Relaxed crystal structures

AlV2N3 (R-3m), relaxed in r2SCAN:
{"group": "R-3m", "cell": {"a": 2.781, "c": 22.428}, "sites": [["Al", "3a", 0, 0, 0], ["N", "3b", 0, 0, 0.5], ["V", "6c", 0, 0, 0.2237], ["N", "6c", 0, 0, 0.3846]]}

ScTa2CN2 (R-3m), relaxed in r2SCAN:
{"group": "R-3m", "cell": {"a": 3.06, "c": 24.11}, "sites": [["Sc", "3a", 0, 0, 0], ["C", "3b", 0, 0, 0.5], ["Ta", "6c", 0, 0, 0.2219], ["N", "6c", 0, 0, 0.3876]]}

ScTa2CN2 (R-3m), relaxed in revTPSS:
{"group": "R-3m", "cell": {"a": 3.057, "c": 24.049}, "sites": [["Sc", "3a", 0, 0, 0], ["C", "3b", 0, 0, 0.5], ["Ta", "6c", 0, 0, 0.2218], ["N", "6c", 0, 0, 0.3878]]}
